Relaxed point defects in Li2HfN2 (P-3m1)

Each is one defect in a periodic cell, named by the atoms that it adds and removes. Nearby atoms may have rearranged, and its site needn't be the most stable one. Unless it was free, the lattice is the bulk crystal's, which may come from another functional.

One N vacancy (Hf18Li36N35, charge +3), loosely relaxed in r2SCAN:
89
Lattice="9.7317 0 0 4.8659 8.4279 0 0 0 10.8455" pbc="T T T"
Hf 3.244 0 0.02
Hf 6.488 0 0.019
Hf 9.731 5.618 0.021
N 1.618 0.937 1.222
N 4.864 0.946 1.201
N 8.109 0.937 1.221
N 9.731 3.743 1.22
N 3.252 3.752 1.175
N 6.477 3.75 1.175
N 4.864 6.544 1.175
N 8.102 6.55 1.203
N 11.359 6.551 1.202
Li 9.731 1.875 1.927
Li 3.28 1.931 2.025
Li 6.453 1.929 2.024
Li 4.866 4.683 2.048
Li 8.04 4.682 2.025
Li 11.423 4.685 2.026
Li 6.454 7.434 2.025
Li 13.008 7.435 2.025
Li 9.734 7.495 2.063
Li 1.893 0.784 3.224
Li 7.839 0.782 3.226
Li 9.733 4.061 3.223
Li 4.865 0.918 3.312
Li 3.233 3.737 3.31
Li 6.496 3.734 3.31
Li 4.863 6.568 3.31
Li 8.132 6.567 3.306
Li 11.335 6.566 3.31
N 3.226 1.898 4.244
N 6.511 1.895 4.246
N 4.866 4.684 4.246
N 11.365 4.654 4.245
N 9.732 7.493 4.244
N 13.008 7.502 4.247
N 8.098 4.651 4.251
N 6.456 7.497 4.25
Hf 6.509 5.631 5.349
Hf 4.865 2.787 5.36
Hf 12.955 5.63 5.357
Hf 9.73 5.634 5.458
Hf 8.121 8.421 5.456
Hf 11.343 8.421 5.458
Hf 1.758 2.888 5.574
Hf 7.972 2.886 5.573
Hf 4.865 8.27 5.571
N 4.865 0.933 6.611
N 1.585 0.956 6.571
N 8.14 0.952 6.575
N 3.235 3.74 6.638
N 6.495 3.744 6.635
N 9.731 3.703 6.572
N 4.868 6.562 6.635
N 8.113 6.557 6.613
N 11.35 6.554 6.612
Li 9.732 1.872 7.501
Li 4.862 4.675 7.53
Li 9.73 7.492 7.541
Li 3.296 1.846 7.571
Li 6.434 1.849 7.571
Li 8.105 4.745 7.57
Li 11.355 4.742 7.573
Li 6.538 7.458 7.567
Li 12.928 7.456 7.569
Li 1.609 0.941 8.787
Li 4.866 0.905 8.817
Li 8.12 0.942 8.784
Li 3.233 3.74 8.784
Li 6.496 3.742 8.782
Li 9.729 3.731 8.785
Li 4.865 6.563 8.782
Li 8.134 6.57 8.818
Li 11.328 6.57 8.819
N 3.239 1.868 9.648
N 6.494 1.871 9.647
N 4.866 4.683 9.622
N 8.116 4.682 9.649
N 11.348 4.68 9.649
N 6.489 7.5 9.649
N 12.975 7.5 9.648
N 9.733 1.874 9.654
N 9.732 7.493 9.671
Hf 1.629 2.815 10.822
Hf 4.865 2.817 10.824
Hf 8.101 2.814 10.821
Hf 3.25 5.615 10.826
Hf 6.481 5.615 10.824
Hf 4.864 8.419 10.821

One N vacancy (Hf18Li36N35, charge +1), loosely relaxed in r2SCAN:
89
Lattice="9.7317 0 0 4.8659 8.4279 0 0 0 10.8455" pbc="T T T"
Hf 3.242 0 0.004
Hf 6.488 0 0.002
Hf 9.732 5.617 0.006
N 1.619 0.936 1.195
N 4.863 0.938 1.192
N 8.109 0.937 1.193
N 3.244 3.746 1.188
N 6.484 3.746 1.187
N 9.73 3.744 1.197
N 4.864 6.553 1.187
N 8.105 6.552 1.196
N 11.356 6.553 1.193
Li 9.73 1.871 2.013
Li 3.247 1.884 2.065
Li 6.486 1.878 2.065
Li 4.867 4.684 2.075
Li 8.097 4.677 2.064
Li 11.366 4.681 2.066
Li 6.477 7.486 2.062
Li 9.737 7.497 2.069
Li 12.981 7.49 2.064
Li 1.678 0.915 3.322
Li 4.864 0.936 3.327
Li 8.055 0.908 3.326
Li 3.228 3.735 3.329
Li 6.498 3.726 3.325
Li 9.738 3.806 3.322
Li 4.857 6.573 3.324
Li 8.122 6.564 3.315
Li 11.35 6.556 3.325
N 3.24 1.872 4.232
N 6.492 1.872 4.23
N 4.868 4.687 4.23
N 8.099 4.675 4.247
N 11.353 4.681 4.236
N 6.475 7.491 4.245
N 9.731 7.492 4.229
N 12.979 7.496 4.232
Hf 3.256 0.002 5.42
Hf 6.488 0 5.413
Hf 4.869 2.803 5.396
Hf 6.503 5.633 5.366
Hf 9.737 5.63 5.421
Hf 12.969 5.629 5.392
Hf 1.7 2.855 5.519
Hf 8.04 2.858 5.518
Hf 4.872 8.342 5.518
N 1.599 0.949 6.593
N 4.864 0.934 6.615
N 8.125 0.945 6.599
N 3.233 3.736 6.613
N 6.491 3.726 6.615
N 9.732 3.718 6.593
N 4.851 6.566 6.62
N 8.109 6.554 6.614
N 11.35 6.552 6.615
Li 3.276 1.85 7.537
Li 6.459 1.849 7.532
Li 9.73 1.872 7.501
Li 4.87 4.685 7.507
Li 8.108 4.723 7.534
Li 11.352 4.721 7.538
Li 6.521 7.471 7.534
Li 9.733 7.493 7.505
Li 12.939 7.478 7.532
Li 1.611 0.94 8.775
Li 4.867 0.919 8.787
Li 8.117 0.94 8.774
Li 3.24 3.741 8.778
Li 6.491 3.738 8.773
Li 9.729 3.736 8.776
Li 4.86 6.562 8.773
Li 8.125 6.564 8.786
Li 11.338 6.562 8.788
N 3.244 1.871 9.645
N 6.49 1.872 9.646
N 9.733 1.875 9.648
N 4.867 4.682 9.638
N 8.113 4.685 9.644
N 11.352 4.682 9.645
N 6.489 7.494 9.644
N 12.974 7.494 9.646
N 9.732 7.491 9.655
Hf 1.625 2.811 10.838
Hf 4.866 2.809 10.841
Hf 8.106 2.811 10.837
Hf 3.245 5.619 10.84
Hf 6.485 5.619 10.837
Hf 14.596 8.427 10.836

One N vacancy (Hf18Li36N35, charge -1), loosely relaxed in r2SCAN:
89
Lattice="9.7317 0 0 4.8659 8.4279 0 0 0 10.8455" pbc="T T T"
Hf 3.24 -0.001 0.004
Hf 9.731 5.617 0.015
Hf 11.358 8.426 0.004
N 1.622 0.934 1.187
N 4.865 0.938 1.192
N 8.11 0.936 1.192
N 3.245 3.748 1.186
N 6.487 3.746 1.186
N 9.732 3.747 1.191
N 4.865 6.552 1.187
N 8.109 6.556 1.196
N 11.354 6.553 1.198
Li 9.732 1.875 2.026
Li 3.249 1.889 2.078
Li 6.481 1.884 2.079
Li 4.864 4.679 2.086
Li 8.091 4.676 2.078
Li 11.372 4.676 2.082
Li 6.477 7.473 2.077
Li 9.738 7.497 2.093
Li 12.982 7.473 2.079
Li 1.693 0.89 3.323
Li 8.038 0.888 3.324
Li 9.729 3.835 3.324
Li 8.124 6.558 3.345
Li 4.86 0.934 3.355
Li 3.235 3.741 3.355
Li 6.492 3.734 3.351
Li 11.343 6.549 3.356
Li 4.86 6.568 3.358
N 3.23 1.867 4.214
N 6.491 1.869 4.213
N 4.861 4.67 4.203
N 8.095 4.671 4.206
N 11.349 4.665 4.215
N 6.479 7.477 4.211
N 9.73 7.489 4.224
N 12.98 7.484 4.215
Hf 4.867 2.81 5.41
Hf 3.247 5.621 5.413
Hf 6.489 5.614 5.392
Hf 9.727 5.609 5.447
Hf 8.104 8.425 5.434
Hf 11.353 8.423 5.426
Hf 1.668 2.838 5.457
Hf 8.071 2.838 5.464
Hf 4.876 8.376 5.484
N 1.651 0.928 6.617
N 4.871 0.946 6.643
N 8.082 0.93 6.612
N 9.737 3.798 6.637
N 8.105 6.56 6.622
N 11.359 6.564 6.641
N 6.492 3.739 6.671
N 3.245 3.755 6.657
N 4.85 6.578 6.671
Li 9.736 1.89 7.425
Li 3.269 1.863 7.507
Li 6.465 1.862 7.505
Li 4.873 4.688 7.498
Li 8.104 4.706 7.499
Li 11.359 4.708 7.508
Li 6.514 7.469 7.502
Li 9.731 7.494 7.488
Li 12.945 7.477 7.507
Li 1.615 0.938 8.749
Li 8.121 0.945 8.747
Li 4.865 0.925 8.766
Li 3.244 3.75 8.762
Li 6.491 3.746 8.764
Li 9.73 3.752 8.754
Li 4.864 6.566 8.764
Li 8.124 6.559 8.766
Li 11.338 6.558 8.767
N 9.734 1.874 9.642
N 3.245 1.873 9.652
N 6.491 1.87 9.653
N 4.867 4.687 9.658
N 8.113 4.687 9.658
N 11.352 4.685 9.656
N 6.493 7.495 9.653
N 9.732 7.492 9.66
N 12.972 7.497 9.655
Hf 4.864 2.808 10.839
Hf 8.107 2.808 10.834
Hf 11.352 2.81 10.832
Hf 3.247 5.618 10.84
Hf 6.484 5.617 10.839
Hf 14.595 8.426 10.838

One N vacancy (Hf18Li36N35, charge +2, atomic moments summing to 0.4 μB), relaxed in r2SCAN:
89
Lattice="9.7317 0 0 4.8659 8.4279 0 0 0 10.8455" pbc="T T T"
Hf 3.244 0 0.011
Hf 6.488 0 0.009
Hf 9.731 5.619 0.012
N 1.62 0.936 1.211
N 4.864 0.941 1.195
N 8.109 0.936 1.209
N 3.247 3.748 1.184
N 6.482 3.747 1.184
N 9.731 3.745 1.211
N 4.864 6.549 1.184
N 8.104 6.552 1.198
N 11.356 6.553 1.196
Li 3.265 1.903 2.046
Li 6.469 1.899 2.045
Li 9.731 1.873 1.973
Li 8.072 4.683 2.045
Li 11.392 4.686 2.046
Li 6.47 7.46 2.045
Li 12.99 7.464 2.045
Li 4.867 4.683 2.062
Li 9.736 7.496 2.065
Li 1.766 0.86 3.28
Li 4.865 0.925 3.318
Li 7.969 0.857 3.283
Li 3.23 3.737 3.318
Li 6.497 3.73 3.317
Li 9.736 3.909 3.279
Li 4.859 6.57 3.316
Li 8.13 6.566 3.308
Li 11.341 6.562 3.316
N 3.235 1.885 4.237
N 6.501 1.883 4.237
N 4.867 4.684 4.24
N 8.099 4.663 4.247
N 11.36 4.67 4.239
N 6.466 7.493 4.247
N 9.732 7.492 4.237
N 12.993 7.498 4.239
Hf 4.869 2.794 5.379
Hf 6.509 5.631 5.357
Hf 9.732 5.631 5.437
Hf 12.962 5.631 5.374
Hf 8.122 8.425 5.436
Hf 11.347 8.425 5.433
Hf 1.73 2.873 5.547
Hf 8 2.873 5.547
Hf 4.867 8.301 5.546
N 4.864 0.933 6.611
N 8.129 0.947 6.587
N 1.594 0.952 6.582
N 3.232 3.737 6.623
N 6.494 3.733 6.625
N 9.73 3.713 6.581
N 4.859 6.566 6.626
N 8.112 6.556 6.611
N 11.348 6.554 6.611
Li 9.731 1.873 7.498
Li 4.867 4.683 7.518
Li 9.731 7.493 7.523
Li 3.285 1.847 7.553
Li 6.446 1.847 7.551
Li 8.106 4.735 7.551
Li 11.353 4.732 7.553
Li 6.531 7.464 7.55
Li 12.932 7.468 7.55
Li 1.61 0.941 8.78
Li 4.865 0.914 8.802
Li 8.119 0.942 8.778
Li 3.237 3.741 8.78
Li 6.493 3.739 8.778
Li 9.729 3.733 8.78
Li 4.863 6.563 8.778
Li 8.13 6.567 8.803
Li 11.333 6.565 8.802
N 3.241 1.871 9.646
N 6.493 1.871 9.646
N 9.732 1.874 9.649
N 4.866 4.683 9.63
N 8.115 4.682 9.646
N 11.35 4.681 9.646
N 6.489 7.497 9.646
N 12.975 7.497 9.646
N 9.733 7.493 9.662
Hf 1.626 2.813 10.832
Hf 4.866 2.813 10.834
Hf 8.104 2.812 10.832
Hf 3.247 5.617 10.834
Hf 6.482 5.616 10.831
Hf 4.865 8.423 10.832

One Hf vacancy (Hf17Li36N36, charge -4), relaxed in r2SCAN:
89
Lattice="9.7317 0 0 4.8659 8.4279 0 0 0 10.8455" pbc="T T T"
Hf 4.865 2.807 0.029
N 4.865 0.957 1.204
N 3.265 3.732 1.204
N 6.463 3.73 1.205
N 9.729 3.731 1.206
N 8.097 6.557 1.207
N 11.363 6.559 1.207
N 1.781 1.026 1.261
N 7.946 1.026 1.258
N 4.864 6.367 1.258
Li 9.731 1.586 1.809
Li 6.247 7.629 1.819
Li 13.194 7.617 1.845
Li 3.294 1.9 2.036
Li 6.433 1.9 2.037
Li 4.864 4.619 2.037
Li 8.1 4.674 2.029
Li 11.365 4.671 2.029
Li 9.73 7.506 2.029
Li 9.731 3.622 3.239
Li 8.007 6.611 3.241
Li 11.445 6.606 3.246
Li 4.863 0.947 3.33
Li 1.666 0.962 3.293
Li 8.063 0.965 3.293
Li 3.253 3.735 3.329
Li 6.477 3.736 3.328
Li 4.868 6.498 3.293
N 9.731 1.864 4.245
N 8.097 4.673 4.206
N 11.366 4.673 4.206
N 6.482 7.495 4.244
N 9.731 7.506 4.207
N 12.982 7.495 4.24
N 3.257 1.88 4.262
N 6.473 1.88 4.261
N 4.867 4.664 4.261
Hf 9.729 5.615 5.343
Hf 3.237 -0.001 5.42
Hf 1.618 2.802 5.42
Hf 8.113 2.8 5.42
Hf 3.245 5.622 5.417
Hf 6.483 5.623 5.417
Hf 4.865 8.426 5.418
Hf 11.36 8.425 5.418
Hf 4.867 2.808 5.495
N 1.614 0.93 6.598
N 4.865 0.918 6.632
N 8.115 0.929 6.595
N 3.229 3.75 6.631
N 6.498 3.751 6.631
N 9.73 3.759 6.576
N 8.122 6.544 6.576
N 11.339 6.544 6.576
N 4.864 6.559 6.592
Li 9.728 1.926 7.545
Li 8.12 4.688 7.51
Li 11.343 4.689 7.509
Li 6.532 7.458 7.545
Li 9.733 7.477 7.508
Li 12.93 7.462 7.544
Li 3.152 1.819 7.592
Li 6.589 1.814 7.597
Li 4.865 4.802 7.598
Li 4.866 0.918 8.809
Li 6.496 3.75 8.809
Li 3.231 3.753 8.809
Li 9.732 3.805 8.8
Li 8.163 6.524 8.801
Li 11.301 6.523 8.801
Li 1.403 0.807 8.992
Li 8.347 0.796 9.016
Li 4.865 6.839 9.029
N 3.234 1.866 9.631
N 6.5 1.867 9.631
N 9.732 2.057 9.58
N 4.867 4.693 9.632
N 8.134 4.694 9.633
N 11.332 4.692 9.634
N 6.65 7.398 9.58
N 12.815 7.398 9.577
N 9.731 7.466 9.634
Hf 1.587 2.747 10.839
Hf 8.142 2.75 10.841
Hf 9.732 5.617 10.81
Hf 3.277 5.677 10.844
Hf 6.455 5.673 10.842
Hf 8.038 8.426 10.841
Hf 11.424 8.426 10.843

One Hf vacancy (Hf17Li36N36, charge -3, atomic moments summing to 0.7 μB), relaxed in r2SCAN:
89
Lattice="9.7317 0 0 4.8659 8.4279 0 0 0 10.8455" pbc="T T T"
Hf 4.874 2.805 0.003
Hf 6.454 5.672 0.007
Hf 13.002 5.668 0.004
N 4.868 0.955 1.199
N 3.262 3.73 1.203
N 6.461 3.724 1.202
N 9.73 3.734 1.2
N 8.093 6.557 1.207
N 11.363 6.557 1.203
N 1.782 1.031 1.257
N 7.948 1.028 1.255
N 4.861 6.36 1.258
Li 9.737 1.62 1.843
Li 6.253 7.633 1.848
Li 13.19 7.616 1.866
Li 11.364 4.677 2.049
Li 9.733 7.509 2.049
Li 3.307 1.904 2.054
Li 6.434 1.908 2.055
Li 4.87 4.621 2.063
Li 8.1 4.675 2.051
Li 4.865 0.946 3.343
Li 1.668 0.964 3.307
Li 8.066 0.964 3.306
Li 9.732 3.632 3.253
Li 3.251 3.735 3.343
Li 6.478 3.735 3.344
Li 4.867 6.501 3.308
Li 8.011 6.61 3.253
Li 11.442 6.605 3.257
N 9.732 1.866 4.239
N 8.098 4.673 4.204
N 11.366 4.674 4.204
N 6.481 7.496 4.238
N 9.732 7.505 4.205
N 12.983 7.494 4.235
N 3.258 1.881 4.259
N 6.474 1.88 4.258
N 4.866 4.664 4.259
Hf 9.729 5.615 5.341
Hf 1.617 2.801 5.42
Hf 8.113 2.799 5.42
Hf 3.246 5.623 5.417
Hf 6.483 5.624 5.418
Hf 4.865 8.426 5.418
Hf 8.101 8.427 5.42
Hf 11.361 8.426 5.418
Hf 4.868 2.807 5.497
N 1.614 0.93 6.603
N 4.865 0.918 6.633
N 8.116 0.928 6.6
N 3.23 3.749 6.633
N 6.498 3.751 6.633
N 9.729 3.76 6.579
N 8.122 6.544 6.579
N 11.337 6.543 6.578
N 4.864 6.558 6.598
Li 9.73 1.923 7.53
Li 8.118 4.689 7.493
Li 11.345 4.689 7.494
Li 6.529 7.46 7.532
Li 9.73 7.478 7.495
Li 12.929 7.46 7.531
Li 3.155 1.819 7.581
Li 6.585 1.814 7.585
Li 4.864 4.792 7.585
Li 4.864 0.915 8.789
Li 3.232 3.747 8.788
Li 6.496 3.749 8.787
Li 9.726 3.803 8.774
Li 8.162 6.516 8.783
Li 11.289 6.52 8.783
Li 1.407 0.808 8.971
Li 8.341 0.792 8.988
Li 4.859 6.805 8.995
N 3.233 1.868 9.635
N 6.504 1.867 9.631
N 9.735 2.063 9.58
N 4.866 4.689 9.638
N 8.135 4.699 9.635
N 11.334 4.693 9.634
N 6.648 7.396 9.583
N 12.814 7.393 9.581
N 9.728 7.468 9.638
Hf 3.179 -0.001 10.842
Hf 1.593 2.756 10.834
Hf 8.143 2.752 10.831
Hf 9.722 5.619 10.835
Hf 11.417 8.424 10.841

One interstitial N atom (Hf18Li36N37, charge +1, atomic moments summing to 1.5 μB), loosely relaxed in r2SCAN:
91
Lattice="9.7317 0 0 4.8659 8.4279 0 0 0 10.8455" pbc="T T T"
Hf 9.736 5.609 0.017
Hf 8.112 8.422 0.013
Hf 11.359 8.421 0.013
N 1.651 0.93 1.159
N 4.871 0.934 1.204
N 8.081 0.927 1.153
N 3.251 3.743 1.19
N 6.487 3.743 1.191
N 9.734 3.739 1.203
N 4.868 6.549 1.194
N 8.11 6.543 1.205
N 11.359 6.543 1.204
Li 9.727 1.852 1.919
Li 3.285 1.912 2.048
Li 6.458 1.917 2.045
Li 4.87 4.674 2.075
Li 8.088 4.673 2.064
Li 11.387 4.676 2.062
Li 13.001 7.436 2.053
Li 6.471 7.45 2.056
Li 9.739 7.487 2.086
Li 7.866 0.772 3.247
Li 1.83 0.814 3.259
Li 9.743 3.891 3.323
Li 4.871 0.924 3.356
Li 3.237 3.738 3.356
Li 6.498 3.737 3.354
Li 8.134 6.539 3.354
Li 11.337 6.532 3.363
Li 4.866 6.55 3.355
N 9.698 1.054 3.611
N 3.248 1.877 4.259
N 6.504 1.874 4.259
N 9.77 2.156 4.26
N 4.872 4.671 4.257
N 8.105 4.676 4.274
N 11.367 4.679 4.275
N 6.542 7.433 4.275
N 12.921 7.419 4.272
N 9.736 7.485 4.261
Hf 4.866 2.788 5.41
Hf 6.508 5.628 5.403
Hf 12.964 5.628 5.41
Hf 9.741 5.613 5.473
Hf 4.875 8.338 5.533
Hf 8.124 8.412 5.457
Hf 11.351 8.399 5.462
Hf 1.717 2.875 5.563
Hf 8.027 2.863 5.55
N 1.606 0.931 6.62
N 4.872 0.922 6.64
N 8.134 0.93 6.614
N 4.866 6.561 6.636
N 3.255 3.729 6.66
N 6.494 3.728 6.653
N 9.739 3.738 6.653
N 8.121 6.55 6.652
N 11.348 6.551 6.657
Li 6.458 1.849 7.55
Li 9.736 1.868 7.525
Li 4.873 4.678 7.517
Li 9.733 7.484 7.545
Li 3.288 1.844 7.555
Li 8.116 4.718 7.563
Li 11.359 4.724 7.57
Li 6.52 7.467 7.55
Li 12.955 7.468 7.551
Li 1.626 0.932 8.776
Li 4.872 0.911 8.794
Li 8.112 0.931 8.774
Li 3.247 3.737 8.773
Li 6.491 3.739 8.771
Li 9.736 3.739 8.783
Li 4.869 6.542 8.773
Li 8.124 6.558 8.797
Li 11.342 6.562 8.797
N 3.255 1.872 9.645
N 6.488 1.872 9.641
N 9.737 1.869 9.648
N 4.87 4.677 9.644
N 6.489 7.482 9.646
N 12.983 7.481 9.644
N 8.111 4.68 9.654
N 11.361 4.68 9.656
N 9.734 7.482 9.662
Hf 1.635 2.802 10.832
Hf 4.871 2.806 10.826
Hf 8.105 2.803 10.827
Hf 3.246 5.609 10.838
Hf 6.491 5.611 10.843
Hf 4.867 8.412 10.816

One interstitial N atom (Hf18Li36N37, charge +3), loosely relaxed in r2SCAN:
91
Lattice="9.7317 0 0 4.8659 8.4279 0 0 0 10.8455" pbc="T T T"
Hf 1.645 2.826 0.039
Hf 8.088 2.825 0.04
Hf 9.736 5.652 0.049
N 4.866 0.947 1.174
N 1.631 0.968 1.158
N 8.099 0.972 1.161
N 3.236 3.779 1.171
N 6.502 3.776 1.172
N 9.733 3.755 1.172
N 8.1 6.555 1.175
N 11.355 6.552 1.179
N 4.869 6.495 1.36
N 4.864 7.51 1.984
Li 3.262 1.884 2.102
Li 6.467 1.88 2.109
Li 9.734 1.878 2.093
Li 8.108 4.695 2.105
Li 11.363 4.694 2.105
Li 9.731 7.515 2.099
Li 4.868 4.502 2.16
Li 6.829 7.656 2.21
Li 12.629 7.654 2.215
Li 4.863 0.938 3.355
Li 1.585 0.989 3.399
Li 8.15 0.99 3.399
Li 9.734 3.749 3.374
Li 3.2 3.75 3.391
Li 6.536 3.752 3.391
Li 8.16 6.49 3.417
Li 11.3 6.489 3.416
Li 4.868 6.516 3.602
N 3.239 1.879 4.23
N 6.494 1.877 4.229
N 4.867 4.673 4.226
N 6.509 7.492 4.243
N 9.733 7.492 4.235
N 12.959 7.486 4.24
N 9.733 1.878 4.252
N 8.121 4.678 4.256
N 11.349 4.679 4.257
Hf 3.254 0.006 5.418
Hf 6.486 0.007 5.417
Hf 4.869 2.814 5.407
Hf 8.118 2.817 5.439
Hf 11.348 2.818 5.438
Hf 9.736 0.021 5.482
Hf 6.51 5.611 5.473
Hf 9.731 5.607 5.458
Hf 12.958 5.613 5.473
N 1.621 0.936 6.629
N 4.866 0.934 6.603
N 8.11 0.935 6.629
N 3.247 3.749 6.628
N 6.484 3.75 6.63
N 9.731 3.751 6.647
N 4.867 6.554 6.629
N 8.107 6.559 6.634
N 11.358 6.557 6.633
Li 3.272 1.873 7.462
Li 6.469 1.876 7.462
Li 9.732 1.889 7.499
Li 4.867 4.688 7.498
Li 8.108 4.683 7.504
Li 11.36 4.682 7.502
Li 6.485 7.499 7.501
Li 9.735 7.523 7.474
Li 12.983 7.497 7.498
Li 1.673 0.991 8.696
Li 4.869 0.954 8.725
Li 8.061 0.988 8.698
Li 3.249 3.706 8.709
Li 6.482 3.707 8.711
Li 9.733 3.76 8.745
Li 8.154 6.586 8.713
Li 11.309 6.584 8.712
Li 4.867 6.553 8.753
N 3.252 1.889 9.642
N 6.484 1.885 9.642
N 9.738 1.903 9.622
N 8.106 4.706 9.64
N 11.36 4.706 9.635
N 9.735 7.509 9.645
N 4.865 4.724 9.681
N 6.463 7.5 9.677
N 13.009 7.495 9.684
Hf 9.734 0.161 10.653
Hf 6.6 5.561 10.716
Hf 12.866 5.559 10.716
Hf 3.269 0.031 10.803
Hf 6.47 0.029 10.804
Hf 4.868 2.812 10.821

One interstitial N atom (Hf18Li36N37, charge -1), loosely relaxed in r2SCAN:
91
Lattice="9.7317 0 0 4.8659 8.4279 0 0 0 10.8455" pbc="T T T"
Hf 6.488 0.002 0.005
Hf 11.347 2.805 0.029
Hf 6.494 5.626 0.027
Hf 9.729 5.619 0.002
N 8.057 0.905 1.097
N 1.615 0.941 1.188
N 4.867 0.941 1.189
N 9.739 3.737 1.193
N 3.25 3.751 1.195
N 6.488 3.752 1.19
N 4.87 6.552 1.191
N 8.115 6.557 1.204
N 11.358 6.554 1.186
Li 9.585 1.793 2.003
Li 3.279 1.893 2.081
Li 6.437 1.949 2.056
Li 4.851 4.678 2.085
Li 8.142 4.651 2.105
Li 11.396 4.708 2.081
Li 13.013 7.407 2.057
Li 6.482 7.533 2.105
Li 9.742 7.501 2.098
Li 7.658 0.678 3.2
Li 4.839 0.942 3.389
Li 1.689 1.038 3.367
Li 3.238 3.741 3.407
Li 6.477 3.76 3.356
Li 9.86 3.759 3.366
Li 4.876 6.543 3.356
Li 11.339 6.531 3.388
Li 8.124 6.562 3.366
N 9.066 1.48 3.776
N 6.368 1.852 4.221
N 4.89 4.696 4.235
N 8.15 4.667 4.22
N 12.897 7.394 4.219
N 6.493 7.536 4.222
N 9.736 7.494 4.25
N 3.295 1.883 4.267
N 11.387 4.727 4.273
N 10.091 2.082 4.439
Hf 9.714 0.075 5.323
Hf 8.166 2.763 5.318
Hf 4.9 2.814 5.432
Hf 6.496 5.623 5.449
Hf 3.268 5.65 5.425
Hf 3.238 0.029 5.455
Hf 9.748 5.602 5.463
Hf 11.329 8.409 5.454
Hf 1.706 2.862 5.607
N 8.146 0.96 6.597
N 6.521 3.754 6.602
N 4.891 6.58 6.603
N 8.102 6.553 6.627
N 1.703 0.941 6.71
N 4.898 0.929 6.658
N 3.302 3.776 6.708
N 9.778 3.818 6.714
N 11.363 6.581 6.66
Li 6.534 1.905 7.479
Li 9.733 1.882 7.502
Li 4.881 4.696 7.494
Li 8.131 4.651 7.48
Li 6.475 7.527 7.482
Li 9.717 7.486 7.519
Li 13.021 7.512 7.479
Li 3.316 1.85 7.554
Li 11.376 4.754 7.556
Li 8.111 0.934 8.749
Li 6.486 3.766 8.745
Li 4.884 6.551 8.746
Li 4.906 0.924 8.757
Li 1.641 0.951 8.76
Li 3.243 3.741 8.758
Li 9.755 3.763 8.763
Li 8.085 6.54 8.75
Li 11.356 6.593 8.759
N 6.484 1.889 9.625
N 4.872 4.687 9.649
N 9.715 7.483 9.646
N 12.982 7.482 9.625
N 3.26 1.871 9.662
N 9.738 1.878 9.651
N 8.104 4.685 9.656
N 11.36 4.696 9.666
N 6.486 7.494 9.657
Hf 4.856 2.814 10.824
Hf 8.096 2.811 10.81
Hf 3.245 5.61 10.815
Hf 8.116 8.426 10.843
Hf 14.589 8.417 10.814

One interstitial N atom (Hf18Li36N37, charge -3), loosely relaxed in r2SCAN:
91
Lattice="9.7317 0 0 4.8659 8.4279 0 0 0 10.8455" pbc="T T T"
Hf -0.001 0 0.586
N 1.815 1.046 1.136
N 7.914 1.045 1.127
N 4.865 6.333 1.127
N 4.866 0.951 1.177
N 3.257 3.738 1.176
N 6.475 3.738 1.172
N 9.731 3.764 1.202
N 8.125 6.542 1.204
N 11.332 6.541 1.201
Li 3.335 1.927 2.024
Li 6.398 1.925 2.023
Li 4.865 4.577 2.021
Li 8.101 4.676 2.054
Li 11.364 4.673 2.054
Li 9.73 7.504 2.055
Li 9.754 1.975 2.267
Li 6.579 7.441 2.263
Li 12.891 7.435 2.263
N 0.001 -0.001 2.707
Li 8.04 0.973 3.146
Li 1.702 0.963 3.157
Li 4.868 6.472 3.154
Li 4.868 0.928 3.362
Li 6.493 3.749 3.362
Li 3.239 3.751 3.363
Li 9.731 3.856 3.399
Li 8.206 6.499 3.4
Li 11.257 6.498 3.396
N 3.266 1.884 4.22
N 6.473 1.886 4.218
N 4.87 4.664 4.218
N 8.121 4.688 4.244
N 11.343 4.687 4.243
N 9.733 7.477 4.243
N 9.737 2.089 4.292
N 6.678 7.387 4.289
N 12.788 7.383 4.282
Hf 9.728 0.001 4.866
Hf 3.238 0.004 5.443
Hf 1.623 2.803 5.44
Hf 4.868 2.812 5.448
Hf 8.114 2.802 5.439
Hf 3.249 5.629 5.444
Hf 6.485 5.624 5.44
Hf 11.369 8.425 5.442
Hf 9.733 5.617 5.497
N 1.636 0.942 6.556
N 4.871 0.939 6.641
N 8.097 0.943 6.552
N 3.251 3.745 6.643
N 6.483 3.741 6.643
N 4.867 6.539 6.55
N 9.733 3.758 6.672
N 8.123 6.545 6.671
N 11.342 6.547 6.671
Li 9.734 1.769 7.397
Li 6.399 7.544 7.4
Li 13.068 7.545 7.406
Li 6.531 1.85 7.517
Li 3.204 1.85 7.515
Li 4.869 4.73 7.516
Li 8.112 4.68 7.528
Li 11.354 4.678 7.53
Li 9.731 7.492 7.53
Li 4.869 0.94 8.734
Li 3.251 3.745 8.736
Li 6.483 3.741 8.736
Li 8.076 6.572 8.749
Li 11.388 6.571 8.75
Li 9.731 3.705 8.751
Li 1.521 0.875 8.862
Li 8.211 0.877 8.871
Li 4.866 6.67 8.872
N 3.254 1.876 9.591
N 6.478 1.88 9.594
N 4.869 4.67 9.593
N 8.116 4.685 9.62
N 11.349 4.682 9.623
N 9.73 7.487 9.622
N 9.734 1.895 9.708
N 6.51 7.48 9.707
N 12.956 7.48 9.701
Hf 1.619 2.798 10.814
Hf 4.865 2.807 10.777
Hf 8.118 2.803 10.821
Hf 6.489 5.626 10.82
Hf 9.727 5.617 10.821
Hf 12.976 5.625 10.82
Hf 8.1 8.427 10.816
Hf 11.362 8.419 10.819
